Relaxed crystal structures

Li2Sc(HPO4)(PO4) (P21), relaxed in r2SCAN:
{"group": "P2_1", "cell": {"a": 4.855, "b": 8.186, "c": 7.674, "beta": 104.04}, "sites": [["Li", "2a", 0.1281, 0, 0.0918], ["Li", "2a", 0.3549, 0.7334, 0.4133], ["Sc", "2a", 0.2468, 0.3673, 0.2539], ["H", "2a", 0.2802, 0.3485, 0.762], ["P", "2a", 0.1145, 0.0173, 0.4758], ["P", "2a", 0.3894, 0.7108, 0.0182], ["O", "2a", 0.0021, 0.4262, 0.7013], ["O", "2a", 0.1102, 0.5434, 0.4158], ["O", "2a", 0.1531, 0.8245, 0.9187], ["O", "2a", 0.2369, 0.1826, 0.4352], ["O", "2a", 0.2639, 0.5497, 0.0632], ["O", "2a", 0.3555, 0.9113, 0.5887], ["O", "2a", 0.3843, 0.1875, 0.0867], ["O", "2a", 0.4816, 0.2961, 0.7953]]}

Li2Sn(OH)6 (P21/c), relaxed in r2SCAN:
{"group": "P2_1/c", "cell": {"a": 5.147, "b": 5.412, "c": 9.969, "beta": 113.88}, "sites": [["Li", "4e", 0.4434, 0.2438, 0.8447], ["Sn", "2a", 0, 0, 0], ["O", "4e", 0.0884, 0.2409, 0.8649], ["O", "4e", 0.2393, 0.7288, 0.9532], ["O", "4e", 0.387, 0.0911, 0.1645], ["H", "4e", 0.0565, 0.7425, 0.7349], ["H", "4e", 0.1575, 0.5627, 0.9314], ["H", "4e", 0.5003, 0.18, 0.1213]]}

Li2Sn(OH)6 (P-31m), relaxed in r2SCAN:
{"group": "P-31m", "cell": {"a": 5.499, "c": 4.688}, "sites": [["Sn", "1a", 0, 0, 0], ["Li", "2c", "1/3", "2/3", 0], ["O", "6k", 0.3228, 0, 0.2244], ["H", "6k", 0.319, 0, 0.4296]]}

CsLi2(OH)3 (P21/m), relaxed in r2SCAN:
{"group": "P2_1/m", "cell": {"a": 6.321, "b": 5.291, "c": 6.354, "beta": 106.16}, "sites": [["Cs", "2e", 0.1563, 0.25, 0.2747], ["Li", "4f", 0.3497, 0.0035, 0.8156], ["O", "2e", 0.1182, 0.25, 0.7881], ["O", "2e", 0.5977, 0.25, 0.9295], ["O", "2e", 0.6838, 0.25, 0.4093], ["H", "2e", -0.0066, 0.25, 0.6592], ["H", "2e", 0.6219, 0.25, 0.5312], ["H", "2e", 0.7307, 0.25, 0.8842]]}

CsLi2(OH)3 (Cmcm), relaxed in r2SCAN:
{"group": "Cmcm", "cell": {"a": 8.624, "b": 9.481, "c": 5.14}, "sites": [["Cs", "4c", 0, 0.6473, 0.25], ["Li", "8e", 0.1485, 0, 0], ["O", "4c", 0, 0.0906, 0.25], ["O", "8g", 0.2678, 0.8951, 0.25], ["H", "4c", 0, 0.1916, 0.25], ["H", "8g", 0.2908, 0.7963, 0.25]]}

LiH2AsO4 (Pna21), relaxed in r2SCAN:
{"group": "Pna2_1", "cell": {"a": 6.401, "b": 7.711, "c": 7.308}, "sites": [["Li", "4a", 0.0182, 0.2148, 0], ["H", "4a", 0.016, 0.8786, 0.0574], ["H", "4a", 0.0168, 0.3633, 0.3276], ["As", "4a", 0.1976, 0.5799, 0.1739], ["O", "4a", 0.0596, 0.0114, 0.5971], ["O", "4a", 0.0785, 0.3808, 0.2001], ["O", "4a", 0.0778, 0.691, 0.0097], ["O", "4a", 0.2191, 0.6864, 0.3694]]}

Li2In(HPO4)(PO4) (P21), relaxed in r2SCAN:
{"group": "P2_1", "cell": {"a": 4.824, "b": 8.247, "c": 7.757, "beta": 103.22}, "sites": [["Li", "2a", 0.1265, 0, 0.0936], ["Li", "2a", 0.3574, 0.7315, 0.4129], ["In", "2a", 0.2456, 0.3661, 0.2537], ["H", "2a", 0.2822, 0.348, 0.7624], ["P", "2a", 0.1133, 0.0165, 0.4759], ["P", "2a", 0.3906, 0.7111, 0.0189], ["O", "2a", 0.0102, 0.4339, 0.702], ["O", "2a", 0.113, 0.5469, 0.4152], ["O", "2a", 0.1645, 0.8307, 0.9239], ["O", "2a", 0.2504, 0.1787, 0.4438], ["O", "2a", 0.2562, 0.5518, 0.0574], ["O", "2a", 0.3401, 0.9014, 0.5833], ["O", "2a", 0.3799, 0.1852, 0.0856], ["O", "2a", 0.4789, 0.2899, 0.7951]]}

LiAl(PO4)(OH) (P-1), relaxed in r2SCAN:
{"group": "P-1", "cell": {"a": 5.032, "b": 5.192, "c": 7.037, "alpha": 106.55, "beta": 109.33, "gamma": 97.93}, "sites": [["Li", "2i", 0.2508, 0.6088, 0.1837], ["Al", "1a", 0, 0, 0], ["Al", "1b", 0, 0, 0.5], ["H", "2i", 0.3407, 0.0703, 0.347], ["P", "2i", 0.3255, 0.6411, 0.7674], ["O", "2i", 0.1211, 0.673, 0.8905], ["O", "2i", 0.139, 0.9594, 0.2746], ["O", "2i", 0.2611, 0.7902, 0.6047], ["O", "2i", 0.3034, 0.3319, 0.6611], ["O", "2i", 0.3562, 0.2392, 0.0724]]}
